Relaxed point defects in Cu2GaInS4 (I-4)

Each is one defect in a periodic cell, named by the atoms that it adds and removes. Nearby atoms may have rearranged, and its site needn't be the most stable one. Unless it was free, the lattice is the bulk crystal's, which may come from another functional.

One S vacancy (Cu12Ga6In6S23, charge +2), loosely relaxed in r2SCAN:
47
Lattice="2.7082 -8.1245 -5.4199 2.7082 8.1245 -5.4199 8.1245 -2.7082 5.4199" pbc="T T T"
Cu 5.406 -2.83 -8.12
Ga 8.503 -0.419 -7.777
Cu 5.084 3.065 -7.777
S 3.978 1.384 -6.862
S 3.841 -3.934 -6.836
S 6.815 -1.511 -6.828
In 5.815 -4.889 -5.865
Cu 2.729 2.707 -5.46
Cu 8.071 -2.83 -5.371
In 5.425 0.019 -5.404
In 5.353 5.381 -5.442
In 10.879 0.009 -5.315
S 12.309 -3.993 -3.971
S 9.401 -1.484 -4.02
S 3.991 -1.411 -3.989
S 6.923 1.395 -4.03
S 4.008 3.921 -3.993
S 6.83 -4.038 -3.864
Ga 5.511 2.65 -2.778
Cu 8.174 -5.488 -2.668
Ga 5.378 -2.674 -2.689
Ga 10.814 -2.742 -2.728
Cu 2.716 0.047 -2.735
Cu 8.163 -0.042 -2.709
Cu 8.069 5.452 -2.721
S 9.511 -9.498 -1.455
S 4.165 1.295 -1.46
S 9.579 1.28 -1.45
S 6.7 -6.74 -1.404
S 4.159 -4.151 -1.409
S 9.535 -4.126 -1.425
S 6.675 -1.258 -1.436
S 1.29 -1.239 -1.448
S 6.685 4.112 -1.434
Cu 10.465 5.12 -0.318
Cu 5.446 -5.425 -0.006
Cu 10.802 -5.316 0.034
In 8.107 -2.68 -0.004
Cu 5.45 0.054 -0.035
In 8.159 2.696 -0.005
S 4.146 -1.265 1.318
S 9.545 -6.595 1.434
S 6.663 -4.114 1.415
S 9.566 -1.25 1.401
S 6.704 1.275 1.405
Ga 8.082 -5.356 2.711
Ga 8.121 -0.019 2.657

One S vacancy (Cu12Ga6In6S23, charge -2), relaxed in r2SCAN:
47
Lattice="2.7082 -8.1245 -5.4199 2.7082 8.1245 -5.4199 8.1245 -2.7082 5.4199" pbc="T T T"
Cu 5.484 -2.655 -8.11
Cu 5.289 2.889 -7.854
S 4.021 -3.97 -6.924
S 6.918 -1.48 -6.764
S 4.021 1.37 -6.807
Cu 2.746 -2.76 -5.476
In 5.483 -0.105 -5.386
In 10.834 -0.028 -5.421
Cu 2.766 2.725 -5.42
In 4.713 -6.068 -5.311
Cu 8.037 -2.917 -5.344
S 6.636 -4.216 -4.09
S 12.399 -3.854 -4.063
S 3.987 -1.49 -3.99
S 9.404 -1.509 -4.006
S 6.854 1.439 -3.989
S 4.046 4.005 -4.011
Cu 8.111 -5.389 -2.765
Ga 5.467 -2.819 -2.787
Ga 5.029 -7.663 -2.697
Ga 10.88 -2.715 -2.73
Cu 2.782 0.037 -2.73
Cu 8.143 -0.018 -2.725
Ga 5.399 2.684 -2.668
S 9.546 -9.501 -1.527
S 9.591 -4.144 -1.469
S 6.685 -1.329 -1.469
S 4.199 -4.138 -1.353
S 1.337 -1.288 -1.442
S 4.13 1.323 -1.41
S 9.605 1.283 -1.448
S 6.729 4.144 -1.442
S 6.823 -6.644 -1.334
Cu 5.385 -0.023 -0.054
In 8.155 -2.705 -0.036
In 8.209 2.771 -0.011
Cu 5.501 -5.436 0.059
In 2.822 -2.63 0.075
S 6.727 1.307 1.324
S 9.608 -6.719 1.438
S 9.57 -1.257 1.391
S 6.749 -4.108 1.458
S 4.083 -1.12 1.468
Cu 5.342 -2.635 2.635
Ga 8.184 -5.41 2.701
Ga 8.147 0.099 2.661
Cu 8.205 -2.579 5.247

One S vacancy (Cu12Ga6In6S23, charge +1, atomic moments summing to 0.6 μB), loosely relaxed in r2SCAN:
47
Lattice="2.7082 -8.1245 -5.4199 2.7082 8.1245 -5.4199 8.1245 -2.7082 5.4199" pbc="T T T"
Cu 5.456 -2.813 -8.041
Cu 5.119 3.02 -7.803
S 3.833 -3.947 -6.826
S 6.887 -1.494 -6.819
S 4 1.373 -6.831
In 5.885 -4.802 -5.916
Cu 8.091 -2.872 -5.389
In 5.456 -0.062 -5.425
In 10.776 -0.005 -5.418
Cu 2.734 2.704 -5.445
In 5.424 5.428 -5.383
S 12.319 -4.017 -3.952
S 9.412 -1.512 -4.012
S 3.982 -1.418 -3.965
S 6.918 1.385 -4.045
S 4.022 3.925 -3.992
S 6.836 -4.025 -3.843
Ga 5.304 -8.05 -2.814
Ga 5.519 2.636 -2.783
Ga 5.374 -2.679 -2.667
Ga 10.847 -2.731 -2.714
Cu 8.156 -0.057 -2.72
Cu 2.714 0.05 -2.702
Cu 8.187 -5.481 -2.642
S 9.538 -9.522 -1.432
S 6.685 -6.708 -1.441
S 4.152 -4.151 -1.388
S 9.558 -4.117 -1.411
S 1.295 -1.283 -1.442
S 6.672 -1.254 -1.418
S 4.176 1.3 -1.442
S 9.581 1.26 -1.448
S 6.716 4.087 -1.433
Cu 10.513 5.116 -0.269
Cu 5.482 -5.431 -0.012
In 8.107 -2.688 0
Cu 5.398 0 0.02
In 8.17 2.673 0.011
Cu 10.789 -5.346 0.068
S 9.521 -6.677 1.408
S 6.685 -4.126 1.425
S 4.138 -1.267 1.429
S 9.565 -1.259 1.411
S 6.703 1.264 1.413
Ga 8.105 -5.402 2.696
Cu 5.406 -2.698 2.705
Ga 8.117 -0.031 2.672

One S vacancy (Cu12Ga6In6S23, charge -1, atomic moments summing to 0.7 μB), relaxed in r2SCAN:
47
Lattice="2.7082 -8.1245 -5.4199 2.7082 8.1245 -5.4199 8.1245 -2.7082 5.4199" pbc="T T T"
Cu 5.459 -2.701 -8.071
Cu 5.185 2.997 -7.861
S 4.04 -4.032 -6.841
S 6.92 -1.415 -6.842
S 4.013 1.398 -6.835
Cu 2.75 -2.727 -5.496
Cu 8.041 -2.844 -5.376
In 5.484 -0.052 -5.408
In 10.802 -0.01 -5.432
Cu 2.742 2.723 -5.427
Cu 8.177 2.671 -5.39
In 4.839 -5.997 -5.145
S 6.659 -4.152 -4.101
S 12.378 -3.897 -4.02
S 3.993 -1.455 -4.016
S 9.392 -1.485 -4.012
S 6.836 1.457 -3.973
S 4.016 3.991 -3.997
Ga 5.297 -7.927 -2.857
Cu 8.095 -5.381 -2.777
Ga 5.453 -2.774 -2.794
Ga 10.864 -2.706 -2.736
Cu 2.781 0.04 -2.723
Cu 8.141 0 -2.725
Ga 5.371 2.688 -2.642
S 9.576 -9.499 -1.465
S 9.579 -4.138 -1.48
S 6.689 -1.315 -1.475
S 6.745 -6.675 -1.416
S 4.188 -4.148 -1.401
S 1.345 -1.273 -1.424
S 4.103 1.318 -1.366
S 9.594 1.3 -1.445
S 6.714 4.14 -1.425
Cu 5.422 -0.003 -0.051
In 8.151 -2.696 -0.037
In 8.187 2.757 0.006
In 2.787 -2.692 0.053
S 9.557 -6.659 1.391
S 6.731 -4.123 1.425
S 9.568 -1.261 1.401
S 4.181 -1.236 1.43
S 6.729 1.297 1.366
Ga 8.157 -5.379 2.71
Cu 5.421 -2.692 2.693
Ga 8.165 0.084 2.685
Cu 8.173 -2.639 5.299

One Ga vacancy (Cu12Ga5In6S24, charge -3), loosely relaxed in r2SCAN:
47
Lattice="2.7082 -8.1245 -5.4199 2.7082 8.1245 -5.4199 8.1245 -2.7082 5.4199" pbc="T T T"
Cu 5.45 -2.739 -8.184
Ga 8.112 -0.035 -8.143
Cu 5.408 2.71 -8.099
S 3.998 -3.994 -6.823
S 6.83 -1.415 -6.843
S 3.972 1.417 -6.813
In 5.52 -5.526 -5.514
Cu 2.708 -2.718 -5.421
Cu 8.164 -2.719 -5.449
In 10.815 -0.023 -5.424
Cu 8.111 2.635 -5.41
Cu 2.721 2.791 -5.394
Cu 2.719 8.11 -5.418
In 5.529 0.1 -5.323
In 5.309 5.321 -5.31
S 3.992 -6.842 -3.987
S 6.82 -3.971 -4.013
S 12.256 -3.986 -3.988
S 3.992 -1.433 -4.023
S 9.415 -1.443 -3.972
S 6.849 1.488 -3.947
S 3.993 3.927 -3.936
Cu 8.143 -5.414 -2.756
Cu 8.095 0.028 -2.776
Ga 5.387 -2.713 -2.721
Ga 10.869 -2.702 -2.71
Ga 10.798 2.705 -2.687
Cu 2.741 0.018 -2.644
Cu 8.104 5.408 -2.639
S 6.71 -6.71 -1.462
S 4.195 1.288 -1.487
S 6.649 4.153 -1.465
S 9.59 -9.526 -1.434
S 4.141 -4.119 -1.405
S 9.561 -4.129 -1.434
S 1.276 -1.305 -1.439
S 6.685 -1.296 -1.434
S 9.528 1.288 -1.425
In 8.034 2.819 -0.097
In 8.112 -2.698 0.006
Cu 5.345 0.01 -0.038
S 9.529 -6.688 1.426
S 6.692 -4.147 1.412
S 4.127 -1.286 1.419
S 9.554 -1.273 1.415
S 6.723 1.255 1.388
Ga 8.157 0.038 2.698

One Ga vacancy (Cu12Ga5In6S24, charge -2, atomic moments summing to 0.9 μB), loosely relaxed in r2SCAN:
47
Lattice="2.7082 -8.1245 -5.4199 2.7082 8.1245 -5.4199 8.1245 -2.7082 5.4199" pbc="T T T"
Cu 5.441 -2.724 -8.175
Ga 8.105 -0.023 -8.142
Cu 5.415 2.71 -8.101
S 4.005 -3.994 -6.819
S 6.828 -1.413 -6.831
S 3.977 1.415 -6.818
In 5.519 -5.535 -5.51
Cu 2.711 -2.718 -5.418
Cu 8.162 -2.708 -5.447
In 10.827 -0.014 -5.433
Cu 8.116 2.629 -5.421
Cu 2.711 2.779 -5.413
In 5.506 0.092 -5.313
In 5.325 5.33 -5.323
S 3.988 -6.842 -3.991
S 6.821 -3.976 -4.015
S 12.257 -3.985 -3.992
S 3.99 -1.437 -4.016
S 9.419 -1.443 -3.977
S 6.878 1.48 -3.956
S 3.94 3.938 -3.963
Cu 8.144 -5.415 -2.759
Cu 8.108 0.022 -2.763
Ga 5.391 -2.719 -2.723
Ga 10.864 -2.714 -2.697
Ga 10.815 2.71 -2.693
Cu 2.746 0.023 -2.638
Cu 8.107 5.406 -2.645
S 6.709 -6.706 -1.462
S 4.201 1.288 -1.493
S 6.653 4.169 -1.458
S 9.592 -9.528 -1.438
S 4.144 -4.126 -1.401
S 9.56 -4.139 -1.432
S 1.28 -1.304 -1.433
S 6.68 -1.293 -1.435
S 9.528 1.291 -1.423
In 8.023 2.816 -0.086
In 8.113 -2.705 0.004
Cu 0.01 -0.012 -0.003
Cu 5.343 0.009 -0.036
S 9.535 -6.691 1.429
S 6.692 -4.15 1.419
S 4.114 -1.282 1.424
S 9.546 -1.278 1.419
S 6.722 1.256 1.388
Ga 8.155 0.043 2.703

One In vacancy (Cu12Ga6In5S24, charge -3), loosely relaxed in r2SCAN:
47
Lattice="2.7082 -8.1245 -5.4199 2.7082 8.1245 -5.4199 8.1245 -2.7082 5.4199" pbc="T T T"
Cu 5.503 -2.655 -8.075
Ga 8.038 -0.092 -8.061
Cu 5.364 2.662 -8.086
S 3.985 -3.985 -6.846
S 6.768 -1.316 -6.762
S 4.062 1.342 -6.774
Cu 8.054 -2.66 -5.493
Cu 2.768 2.65 -5.474
In 5.446 -5.415 -5.42
Cu 2.764 -2.649 -5.364
In 10.782 0.006 -5.391
Cu 8.066 2.636 -5.385
In 5.418 5.369 -5.419
S 4.09 -1.352 -4.088
S 6.756 1.348 -4.081
S 4.004 -6.851 -4.012
S 6.839 -3.962 -3.992
S 12.255 -3.988 -3.992
S 9.397 -1.473 -4
S 3.984 3.964 -3.987
Ga 5.321 -2.629 -2.792
Cu 2.766 -0.071 -2.77
Cu 8.085 0.052 -2.772
Ga 5.503 2.624 -2.813
Cu 8.126 -5.409 -2.718
Ga 10.83 2.698 -2.71
Cu 8.105 5.406 -2.715
Ga 10.912 -2.611 -2.637
S 6.686 -6.71 -1.454
S 9.545 -9.536 -1.426
S 4.158 -4.137 -1.442
S 9.576 -4.134 -1.44
S 1.278 -1.292 -1.432
S 6.7 -1.297 -1.431
S 4.148 1.287 -1.441
S 9.562 1.277 -1.424
S 6.659 4.13 -1.429
In 8.128 -2.724 -0.018
Cu 5.422 -0.007 -0.02
In 8.13 2.743 -0.023
Cu 10.828 5.407 0.003
S 9.549 -6.676 1.411
S 6.691 -4.167 1.412
S 4.122 -1.267 1.407
S 9.549 -1.275 1.421
S 6.719 1.265 1.408
Ga 8.145 0.002 2.714

One In vacancy (Cu12Ga6In5S24, charge -2, atomic moments summing to 0.8 μB), relaxed in r2SCAN:
47
Lattice="2.7082 -8.1245 -5.4199 2.7082 8.1245 -5.4199 8.1245 -2.7082 5.4199" pbc="T T T"
Cu 5.49 -2.673 -8.094
Ga 8.043 -0.078 -8.066
Cu 5.365 2.666 -8.09
S 3.977 -3.988 -6.842
S 6.767 -1.363 -6.788
S 4.069 1.362 -6.783
Cu 8.065 -2.655 -5.49
Cu 2.769 2.651 -5.478
In 5.445 -5.411 -5.414
Cu 2.78 -2.636 -5.352
In 10.795 0.008 -5.408
Cu 8.063 2.634 -5.383
In 5.423 5.377 -5.419
Cu 2.709 8.118 -5.423
S 4.104 -1.339 -4.091
S 6.746 1.354 -4.082
S 4 -6.854 -4.009
S 6.839 -3.957 -3.99
S 12.252 -3.978 -3.998
S 9.406 -1.457 -3.995
S 3.982 3.958 -3.986
Ga 5.326 -2.625 -2.787
Cu 2.774 -0.069 -2.767
Cu 8.079 0.063 -2.776
Ga 5.492 2.615 -2.791
Cu 8.125 -5.407 -2.714
Cu 8.107 5.4 -2.718
Ga 10.903 -2.622 -2.636
S 9.549 -9.542 -1.432
S 6.678 -6.709 -1.448
S 4.159 -4.136 -1.436
S 9.577 -4.132 -1.436
S 1.282 -1.293 -1.434
S 6.693 -1.286 -1.431
S 4.143 1.283 -1.431
S 9.565 1.267 -1.429
S 6.659 4.134 -1.425
In 8.118 -2.723 -0.022
Cu 5.414 -0.011 -0.009
In 8.123 2.732 -0.013
S 9.566 -6.682 1.403
S 6.692 -4.173 1.416
S 4.115 -1.269 1.42
S 9.546 -1.278 1.421
S 6.708 1.265 1.413
Ga 8.136 -5.428 2.701
Ga 8.138 0.002 2.711

One interstitial S atom (Cu12Ga6In6S25, charge -2), loosely relaxed in r2SCAN:
49
Lattice="2.7082 -8.1245 -5.4199 2.7082 8.1245 -5.4199 8.1245 -2.7082 5.4199" pbc="T T T"
Cu 5.459 -2.67 -8.172
Cu 5.356 2.615 -8.079
S 3.907 1.258 -6.939
S 3.958 -3.826 -6.795
S 6.886 -1.41 -6.838
In 5.426 -5.313 -5.464
Cu 2.768 2.59 -5.455
Cu 8.133 -2.725 -5.435
In 10.859 -0.066 -5.355
In 5.394 0.026 -5.448
In 5.416 5.382 -5.399
S 12.549 -3.898 -4.151
S 3.958 -1.443 -4.058
S 4.08 -6.775 -3.99
S 6.789 -3.935 -3.994
S 9.434 -1.526 -3.991
S 6.869 1.446 -4.019
S 4.016 3.94 -3.995
S 9.769 -5.221 -3.358
Ga 10.686 -3.163 -2.81
Ga 5.308 -2.746 -2.802
Cu 8.156 -0.05 -2.759
Ga 5.436 -8.089 -2.691
Ga 5.503 2.746 -2.707
Cu 2.955 -0.079 -2.569
Cu 7.863 -5.028 -2.225
S 6.545 -1.322 -1.652
S 9.636 1.243 -1.477
S 9.657 -9.479 -1.406
S 4.109 -4.175 -1.434
S 1.368 -1.299 -1.448
S 4.237 1.39 -1.353
S 6.749 4.149 -1.428
S 6.697 -6.723 -1.339
S 9.306 -3.769 -0.926
Cu 5.192 -0.186 -0.144
Cu 0.205 0.117 -0.086
Cu 5.458 -5.334 0.031
Cu 10.668 -5.323 0.019
In 8.237 2.663 0.015
In 7.975 -2.158 0.327
S 7.197 0.227 0.834
S 9.566 -6.71 1.448
S 6.707 -4.074 1.478
S 4.104 -1.296 1.463
S 9.907 -1.266 1.713
Ga 8.15 -5.389 2.686
Ga 8.313 0.046 2.75
Cu 5.467 -2.641 2.781

One interstitial S atom (Cu12Ga6In6S25, charge -1, atomic moments summing to 0.8 μB), loosely relaxed in r2SCAN:
49
Lattice="2.7082 -8.1245 -5.4199 2.7082 8.1245 -5.4199 8.1245 -2.7082 5.4199" pbc="T T T"
Cu 5.465 -2.688 -8.171
Cu 5.363 2.63 -8.084
S 3.923 1.269 -6.931
S 3.973 -3.854 -6.791
S 6.883 -1.419 -6.847
Cu 2.744 2.6 -5.473
In 5.42 -5.348 -5.449
Cu 8.131 -2.722 -5.435
In 5.414 0.02 -5.446
In 5.414 5.383 -5.394
In 10.87 -0.07 -5.347
S 12.511 -3.946 -4.151
S 4.056 -6.799 -3.987
S 6.791 -3.938 -4
S 9.435 -1.53 -3.991
S 3.985 -1.45 -4.05
S 6.876 1.446 -4.02
S 4.002 3.928 -4.012
S 9.752 -5.168 -3.277
Ga 10.734 -3.09 -2.782
Ga 5.319 -2.749 -2.777
Cu 8.176 -0.036 -2.762
Ga 5.431 -8.104 -2.701
Ga 5.481 2.732 -2.727
Cu 2.933 -0.076 -2.609
Cu 7.858 -4.99 -2.204
S 6.574 -1.305 -1.633
S 1.373 -1.297 -1.451
S 9.641 1.26 -1.493
S 9.648 -9.5 -1.408
S 4.117 -4.174 -1.427
S 4.214 1.365 -1.374
S 6.721 4.142 -1.434
S 6.7 -6.737 -1.344
S 9.338 -3.783 -0.915
Cu 5.237 -0.163 -0.124
Cu 0.183 0.077 -0.071
Cu 5.471 -5.346 0.027
Cu 10.702 -5.333 0.024
In 8.201 2.676 -0.026
In 7.93 -2.162 0.309
S 7.202 0.362 0.858
S 9.573 -6.706 1.446
S 6.7 -4.07 1.468
S 4.118 -1.292 1.456
S 9.865 -1.3 1.655
Ga 8.16 -5.378 2.681
Cu 5.456 -2.652 2.777
Ga 8.319 0.013 2.769

One interstitial Ga atom (Cu12Ga7In6S24, charge +3), loosely relaxed in r2SCAN:
49
Lattice="2.7082 -8.1245 -5.4199 2.7082 8.1245 -5.4199 8.1245 -2.7082 5.4199" pbc="T T T"
Cu 5.478 -2.677 -8.116
Cu 5.437 2.708 -8.082
S 4.078 -3.999 -6.841
S 6.863 -1.376 -6.843
S 3.964 1.507 -6.778
Cu 2.73 -8.065 -5.394
In 5.471 -5.476 -5.41
Cu 2.77 -2.778 -5.431
Cu 8.113 -2.611 -5.394
In 5.443 0.04 -5.422
In 10.804 0.027 -5.377
Cu 8.136 2.656 -5.42
S 4.003 -6.821 -3.975
S 6.864 -3.952 -4.038
S 3.982 -1.44 -4.046
S 6.864 1.437 -3.958
S 3.987 4.002 -4.003
S 12.349 -3.87 -3.895
S 9.395 -1.403 -3.935
Ga 5.303 -2.823 -2.838
Ga 5.423 -8.102 -2.715
Cu 8.047 -5.316 -2.65
Ga 10.871 -2.613 -2.667
Ga 5.42 2.736 -2.741
Cu 2.812 -0.099 -2.622
Cu 8.139 0.04 -2.598
S 9.684 -4.243 -1.511
S 4.192 1.273 -1.46
S 6.609 4.257 -1.472
S 9.515 -9.569 -1.376
S 6.724 -6.685 -1.443
S 4.163 -4.146 -1.397
S 6.716 -1.44 -1.396
S 1.273 -1.227 -1.406
S 9.536 1.472 -1.344
In 8.087 -3.129 -0.08
Ga 8.136 -0.021 -0.107
In 2.729 -2.685 0.005
Cu 5.436 -0.007 -0.021
Cu 10.77 0.044 0.043
In 8.135 3.139 0.013
S 9.599 -6.693 1.429
S 9.405 -1.339 1.37
S 4.153 -1.234 1.414
S 6.855 1.278 1.351
S 6.64 -4.218 1.499
Ga 8.258 -5.348 2.647
Cu 5.409 -2.672 2.694
Ga 8.134 -0.016 2.937

One interstitial Ga atom (Cu12Ga7In6S24, charge +1), loosely relaxed in r2SCAN:
49
Lattice="2.7082 -8.1245 -5.4199 2.7082 8.1245 -5.4199 8.1245 -2.7082 5.4199" pbc="T T T"
Cu 5.424 -2.673 -8.091
Ga 7.983 0.12 -8.055
Cu 5.399 2.735 -8.068
S 3.992 -3.944 -6.823
S 6.84 -1.397 -6.808
S 3.976 1.439 -6.813
Cu 8.114 2.658 -5.451
In 5.389 -5.42 -5.394
Cu 8.113 -2.683 -5.405
In 5.377 0.003 -5.372
In 10.786 0.03 -5.368
Cu 2.746 2.712 -5.371
Cu 2.725 8.042 -5.361
S 3.888 -6.79 -3.972
S 6.833 -3.97 -4.014
S 3.942 -1.454 -3.999
S 9.396 -1.446 -3.987
S 6.83 1.469 -4.006
S 3.987 4.048 -3.995
S 12.246 -3.976 -3.946
Ga 5.396 -2.698 -2.752
Cu 8.154 0.061 -2.76
Ga 5.43 2.781 -2.76
Cu 8.113 -5.354 -2.703
Ga 10.824 -2.685 -2.675
Cu 2.702 -0.014 -2.712
Ga 10.897 2.585 -2.674
Cu 8.612 4.93 -2.247
S 6.708 -1.249 -1.559
S 1.238 -1.289 -1.457
S 4.108 1.387 -1.524
S 6.705 -6.684 -1.445
S 4.176 -4.118 -1.409
S 9.539 -4.108 -1.408
S 9.57 1.235 -1.382
S 6.686 4.166 -1.394
S 9.638 -9.499 -1.293
Cu 5.57 0.275 -0.277
In 2.665 -2.726 -0.065
Cu 10.799 -5.409 -0.013
In 8.11 -2.68 0.03
In 8.162 2.719 0.007
S 3.792 -0.903 1.151
S 9.598 -6.723 1.427
S 6.783 -4.369 1.423
Ga 6.034 -1.459 1.443
S 9.605 -1.257 1.445
S 6.702 1.319 1.459
Ga 8.216 0.028 2.733

One interstitial Ga atom (Cu12Ga7In6S24, charge +2, atomic moments summing to 0.8 μB), loosely relaxed in r2SCAN:
49
Lattice="2.7082 -8.1245 -5.4199 2.7082 8.1245 -5.4199 8.1245 -2.7082 5.4199" pbc="T T T"
Cu 5.441 -2.662 -8.107
Ga 7.971 0.12 -8.056
Cu 5.386 2.74 -8.087
S 4.031 -3.93 -6.806
S 6.845 -1.4 -6.809
S 3.976 1.437 -6.821
In 5.335 5.369 -5.509
In 5.419 -5.422 -5.383
Cu 2.702 -2.709 -5.403
Cu 8.117 -2.678 -5.404
In 5.382 0.004 -5.379
In 10.739 0.048 -5.354
Cu 2.733 2.708 -5.388
Cu 8.088 2.666 -5.447
Cu 2.701 8.08 -5.406
S 3.886 -6.79 -3.997
S 6.849 -3.965 -3.998
S 12.264 -3.978 -3.975
S 9.389 -1.454 -3.968
S 3.961 -1.446 -3.982
S 6.842 1.449 -3.987
S 3.98 4.023 -3.989
Ga 5.445 2.772 -2.757
Cu 8.117 -5.365 -2.696
Ga 5.392 -2.719 -2.743
Ga 10.852 -2.692 -2.696
Cu 2.712 0.008 -2.714
Cu 8.139 0.03 -2.72
Ga 10.865 2.634 -2.695
Cu 8.572 4.976 -2.28
S 1.231 -1.269 -1.474
S 6.713 -1.29 -1.485
S 4.136 1.372 -1.504
S 6.684 -6.67 -1.449
S 9.594 -4.151 -1.433
S 4.152 -4.132 -1.423
S 9.568 1.257 -1.398
S 6.689 4.16 -1.38
S 9.605 -9.458 -1.338
Cu 5.534 0.201 -0.212
In 8.204 -2.727 -0.023
In 8.159 2.71 0.013
S 3.807 -0.97 1.182
S 9.563 -6.701 1.419
S 6.741 -4.281 1.371
S 9.586 -1.256 1.439
Ga 6.039 -1.424 1.495
S 6.705 1.302 1.482
Ga 8.262 0.073 2.747

One interstitial In atom (Cu12Ga6In7S24, charge +3), loosely relaxed in r2SCAN:
49
Lattice="2.7082 -8.1245 -5.4199 2.7082 8.1245 -5.4199 8.1245 -2.7082 5.4199" pbc="T T T"
Cu 5.48 -0.104 -10.708
Cu 6.003 -1.95 -8.736
Cu 5.399 2.709 -8.072
S 6.894 -1.312 -6.811
S 3.911 1.47 -6.805
S 3.703 -4.271 -6.644
Cu 8.046 -2.682 -5.382
In 5.366 0.037 -5.392
In 5.471 -5.505 -5.336
In 10.762 0.023 -5.305
S 12.072 -3.993 -4.067
S 4.096 4.075 -4.15
S 6.88 -4.021 -3.99
S 4.006 -1.476 -4.008
S 6.833 1.476 -4.017
S 3.975 -6.867 -3.916
S 9.319 -1.447 -3.948
Ga 5.364 2.689 -2.769
Cu 8.025 5.4 -2.776
Cu 8.206 -5.443 -2.722
Ga 5.457 -2.729 -2.739
Cu 2.748 -0.057 -2.707
Cu 8.055 0.029 -2.704
Ga 5.498 -8.029 -2.645
Ga 10.726 -2.648 -2.618
S 4.191 -4.15 -1.457
S 4.144 1.28 -1.457
S 6.473 4.256 -1.541
S 6.767 -6.632 -1.386
S 9.567 -4.161 -1.393
S 6.674 -1.278 -1.422
S 1.262 -1.243 -1.422
S 9.477 1.332 -1.435
S 9.351 -9.795 -1.216
In 7.83 2.776 -0.283
In 2.913 -2.539 -0.149
Cu 5.432 -5.395 -0.002
In 8.058 -2.765 -0.036
Cu 10.679 0.007 -0.005
Cu 5.497 0.101 -0.007
Cu 10.759 -5.404 0.087
S 4.192 -1.153 1.427
S 9.532 -6.694 1.496
S 6.664 -4.142 1.456
S 9.498 -1.34 1.509
S 6.818 1.226 1.493
In 9.683 1.567 1.862
Ga 8.126 -5.379 2.71
Ga 7.874 -0.398 2.905

One interstitial In atom (Cu12Ga6In7S24, charge +1), relaxed in r2SCAN:
49
Lattice="2.7082 -8.1245 -5.4199 2.7082 8.1245 -5.4199 8.1245 -2.7082 5.4199" pbc="T T T"
Cu 5.459 -0.715 -8.525
Cu 5.413 2.643 -8.108
S 6.812 -1.421 -6.897
S 3.935 1.372 -6.861
S 3.829 -4.234 -6.659
In 5.519 -5.519 -5.409
Cu 8.109 -2.836 -5.443
In 10.86 -0.195 -5.355
In 5.343 -0.034 -5.362
Cu 8.171 2.625 -5.433
S 11.807 -3.228 -4.401
S 4.266 3.666 -4.156
S 6.852 -4.037 -3.982
S 3.961 -1.53 -3.991
S 9.139 -1.373 -4.014
S 6.868 1.362 -4.037
S 4.085 -6.903 -3.924
In 2.16 4.872 -3.393
Ga 5.567 -8.163 -2.657
Cu 8.117 -5.474 -2.69
Ga 5.408 -2.787 -2.711
Ga 10.541 -2.569 -2.662
Cu 2.66 -0.076 -2.745
Ga 10.805 2.589 -2.716
Cu 8.109 5.288 -2.69
Cu 7.963 -0.032 -2.649
Ga 5.54 2.546 -2.634
S 4.135 1.162 -1.461
S 9.499 1.19 -1.481
S 6.781 -6.776 -1.359
S 4.185 -4.24 -1.438
S 9.533 -4.184 -1.417
S 1.28 -1.399 -1.434
S 6.635 -1.37 -1.387
S 6.704 4.027 -1.386
Cu 10.771 -0.06 -0.055
Cu 0.226 0.103 -0.142
Cu 10.761 -5.454 0.035
In 2.807 -2.755 -0.048
In 8.081 -2.789 0.032
Cu 5.379 -0.073 0.014
In 8.221 2.649 0.105
S 9.541 -6.785 1.437
S 6.69 -4.246 1.439
S 9.529 -1.313 1.409
S 6.619 1.235 1.396
S 4.172 -1.364 1.454
Ga 8.015 -0.076 2.635
S 6.851 -1.501 3.9

One interstitial In atom (Cu12Ga6In7S24, charge +2, atomic moments summing to 0.7 μB), relaxed in r2SCAN:
49
Lattice="2.7082 -8.1245 -5.4199 2.7082 8.1245 -5.4199 8.1245 -2.7082 5.4199" pbc="T T T"
Cu 5.559 -0.802 -8.538
Cu 5.408 2.661 -8.102
S 6.864 -1.408 -6.863
S 3.938 1.357 -6.882
S 3.796 -4.212 -6.665
In 5.502 -5.522 -5.397
Cu 8.109 -2.838 -5.434
In 10.829 -0.06 -5.366
In 5.351 -0.026 -5.364
Cu 8.135 2.662 -5.417
S 11.859 -3.581 -4.332
S 4.276 3.668 -4.226
S 6.843 -4.027 -3.995
S 3.968 -1.511 -3.99
S 9.234 -1.413 -4.044
S 6.889 1.349 -4.03
S 4.042 -6.901 -3.923
In 2.24 4.82 -3.304
Ga 5.572 -8.13 -2.664
Cu 8.119 -5.441 -2.707
Ga 5.417 -2.765 -2.714
Ga 10.585 -2.621 -2.674
Cu 2.669 -0.083 -2.73
Cu 8.05 -0.053 -2.679
Ga 5.512 2.526 -2.675
Ga 10.819 2.645 -2.709
Cu 8.11 5.319 -2.7
S 4.131 1.172 -1.455
S 9.538 1.195 -1.463
S 6.649 4.06 -1.452
S 9.499 -9.62 -1.435
S 6.749 -6.703 -1.378
S 4.179 -4.211 -1.446
S 9.524 -4.178 -1.414
S 1.263 -1.349 -1.415
S 6.663 -1.346 -1.409
In 2.829 -2.696 -0.076
Cu 0.138 0.091 -0.095
In 8.041 2.561 -0.072
In 8.068 -2.78 0.025
Cu 5.407 -0.058 0.001
Cu 10.744 -0.091 -0.032
Cu 10.752 -5.426 0.053
S 6.678 -4.224 1.45
S 9.515 -1.329 1.437
S 6.637 1.223 1.435
S 9.547 -6.747 1.46
S 4.181 -1.329 1.452
Ga 7.997 -0.134 2.676
